Relaxed structures: Pm-3m HoTl(110) on P63mc AlN(11-20)

4 cells of HoTl(110) on 3 of AlN(11-20), with [1-10] along [1-100]; the film is strained by +1.8% and −0.1% in the plane and −0.4% along its normal. The learned potential PET-MAD placed the film on the substrate, for up to three pairs of terminations. DFT then relaxed up to 6 Å on each side of the interface, with the rest of the substrate held and the rest of the film rigid, and the same atoms of each slab alone.

The interface (72 Al, 20 Ho, 72 N and 20 Tl atoms), relaxed in r2SCAN+rVV10:
184
Lattice="0 5.3721 0 -14.9154 0 0 0 0 43.2" pbc="T T F"
N -11.808 0.896 6.549
N -6.837 0.896 6.549
N -1.865 0.896 6.549
N -14.293 4.478 6.55
N -9.321 4.478 6.55
N -4.349 4.478 6.55
Al -10.046 0.734 6.72
Al -5.074 0.734 6.72
Al -0.102 0.734 6.72
Al -12.53 4.64 6.717
Al -7.559 4.64 6.717
Al -2.587 4.64 6.717
Al -12.428 1.804 8.032
Al -7.456 1.804 8.032
Al -2.484 1.804 8.032
Al -9.943 3.568 8.031
Al -4.971 3.568 8.031
Al 0.001 3.568 8.031
N -14.324 1.79 8.07
N -9.353 1.79 8.07
N -4.381 1.79 8.07
N -11.838 3.582 8.068
N -6.867 3.582 8.068
N -1.895 3.582 8.068
N -11.853 0.905 9.625
Al -9.953 0.891 9.644
N -6.881 0.905 9.625
Al -4.981 0.891 9.644
N -1.909 0.905 9.625
Al -0.009 0.891 9.644
N -14.338 4.468 9.625
Al -12.438 4.482 9.643
N -9.366 4.468 9.625
Al -7.466 4.482 9.643
N -4.395 4.468 9.625
Al -2.494 4.482 9.643
N -14.333 1.79 11.178
Al -12.438 1.794 11.18
N -9.361 1.79 11.178
Al -7.466 1.794 11.18
N -4.39 1.79 11.178
Al -2.494 1.794 11.18
N -11.848 3.582 11.177
Al -9.952 3.579 11.179
N -6.876 3.582 11.177
Al -4.98 3.579 11.179
N -1.904 3.582 11.177
Al -0.009 3.579 11.179
N -11.849 0.895 12.726
Al -9.952 0.895 12.726
N -6.878 0.895 12.726
Al -4.98 0.895 12.726
N -1.906 0.895 12.726
Al -0.008 0.895 12.726
N -14.335 4.477 12.726
Al -12.438 4.477 12.726
N -9.364 4.477 12.726
Al -7.466 4.477 12.726
N -4.392 4.477 12.726
Al -2.494 4.477 12.726
N -14.335 1.791 14.277
Al -12.438 1.791 14.277
N -9.364 1.791 14.277
Al -7.466 1.791 14.277
N -4.392 1.791 14.277
Al -2.494 1.791 14.277
N -11.849 3.581 14.277
Al -9.952 3.581 14.277
N -6.878 3.581 14.277
Al -4.98 3.581 14.277
N -1.906 3.581 14.277
Al -0.008 3.581 14.277
N -11.849 0.895 15.827
Al -9.952 0.895 15.827
N -6.878 0.895 15.827
Al -4.98 0.895 15.827
N -1.906 0.895 15.827
Al -0.008 0.895 15.827
N -14.335 4.477 15.827
Al -12.438 4.477 15.827
N -9.364 4.477 15.827
Al -7.466 4.477 15.827
N -4.392 4.477 15.827
Al -2.494 4.477 15.827
N -14.335 1.791 17.378
Al -12.438 1.791 17.378
N -9.364 1.791 17.378
Al -7.466 1.791 17.378
N -4.392 1.791 17.378
Al -2.494 1.791 17.378
N -11.849 3.581 17.378
Al -9.952 3.581 17.378
N -6.878 3.581 17.378
Al -4.98 3.581 17.378
N -1.906 3.581 17.378
Al -0.008 3.581 17.378
N -11.85 0.896 18.928
Al -9.954 0.905 18.928
N -6.873 0.892 18.925
Al -4.976 0.896 18.939
N -1.908 0.884 18.928
Al -0.008 0.897 18.936
N -14.331 4.48 18.925
Al -12.434 4.475 18.939
N -9.366 4.487 18.929
Al -7.466 4.475 18.936
N -4.392 4.476 18.929
Al -2.496 4.466 18.928
N -14.338 1.796 20.488
Al -12.443 1.788 20.475
N -9.36 1.817 20.463
Al -7.466 1.783 20.466
N -4.394 1.792 20.506
Al -2.493 1.766 20.483
N -11.852 3.579 20.505
Al -9.95 3.605 20.483
N -6.88 3.575 20.488
Al -4.985 3.584 20.476
N -1.902 3.553 20.463
Al -0.008 3.587 20.466
N -11.819 0.85 21.996
N -1.884 0.827 22.025
Al -9.939 0.95 22.026
N -6.894 0.854 22.013
Al -2.481 4.421 22.026
N -14.352 4.517 22.012
N -9.342 4.543 22.026
N -4.361 4.521 21.997
Al -14.896 0.937 22.091
Al -5.008 0.917 22.085
Al -7.438 4.433 22.091
Al -12.466 4.453 22.083
Al -2.585 1.665 23.511
Al -12.347 1.761 23.499
Al -7.557 1.799 23.471
N -9.409 1.951 23.517
N -1.951 3.42 23.517
Al -4.889 3.609 23.501
Al -0.099 3.572 23.47
Al -10.043 3.706 23.511
N -14.201 1.907 23.557
N -6.744 3.464 23.558
N -4.43 1.791 23.651
N -11.888 3.579 23.651
Tl -0.331 0.496 25.625
Tl -7.792 4.872 25.628
Ho -5.738 2.171 25.729
Ho -13.194 3.195 25.727
Ho -9.415 2.076 25.785
Ho -1.954 3.292 25.785
Tl -11.859 0.467 26.093
Tl -4.399 4.9 26.096
Ho -2.361 0.233 28.422
Ho -9.821 5.123 28.421
Ho -13.625 0.095 28.521
Tl -7.86 2.486 28.484
Tl -11.595 2.578 28.496
Tl -4.131 2.783 28.499
Tl -0.403 2.869 28.487
Ho -6.17 5.258 28.522
Ho -13.478 2.64 31.101
Ho -9.75 2.64 31.101
Ho -6.021 2.64 31.101
Ho -2.292 2.64 31.101
Tl -11.614 5.326 31.101
Tl -7.885 5.326 31.101
Tl -4.156 5.326 31.101
Tl -0.427 5.326 31.101
Tl -11.617 2.648 33.754
Tl -7.889 2.648 33.754
Tl -4.16 2.648 33.754
Tl -0.431 2.648 33.754
Ho -13.479 5.331 33.757
Ho -9.751 5.331 33.757
Ho -6.022 5.331 33.757
Ho -2.293 5.331 33.757
Ho -13.485 2.648 36.419
Ho -9.756 2.648 36.419
Ho -6.027 2.648 36.419
Ho -2.299 2.648 36.419
Tl -11.621 5.332 36.551
Tl -7.892 5.332 36.551
Tl -4.163 5.332 36.551
Tl -0.434 5.332 36.551

The strained slab of Pm-3m HoTl(110) alone (20 Ho and 20 Tl atoms), relaxed in r2SCAN+rVV10:
40
Lattice="0 5.3721 0 -14.9154 0 0 0 0 24" pbc="T T F"
Tl -11.53 0.278 6.621
Tl -7.801 0.278 6.621
Tl -4.072 0.278 6.62
Tl -0.343 0.278 6.619
Ho -13.396 2.897 6.726
Ho -9.666 2.896 6.726
Ho -5.937 2.896 6.726
Ho -2.208 2.897 6.725
Tl -11.53 2.677 9.339
Tl -7.8 2.676 9.339
Tl -4.071 2.677 9.339
Tl -0.343 2.677 9.338
Ho -13.394 5.362 9.371
Ho -9.665 5.362 9.371
Ho -5.936 5.362 9.371
Ho -2.207 5.362 9.37
Ho -13.393 2.607 11.982
Ho -9.665 2.607 11.982
Ho -5.936 2.607 11.982
Ho -2.207 2.607 11.982
Tl -11.529 5.293 11.982
Tl -7.8 5.293 11.982
Tl -4.071 5.293 11.982
Tl -0.342 5.293 11.982
Tl -11.532 2.615 14.634
Tl -7.804 2.615 14.634
Tl -4.075 2.615 14.634
Tl -0.346 2.615 14.634
Ho -13.394 5.298 14.637
Ho -9.666 5.298 14.637
Ho -5.937 5.298 14.637
Ho -2.208 5.298 14.637
Ho -13.4 2.615 17.299
Ho -9.671 2.615 17.299
Ho -5.942 2.615 17.299
Ho -2.214 2.615 17.299
Tl -11.536 5.299 17.431
Tl -7.807 5.299 17.431
Tl -4.078 5.299 17.431
Tl -0.349 5.299 17.431
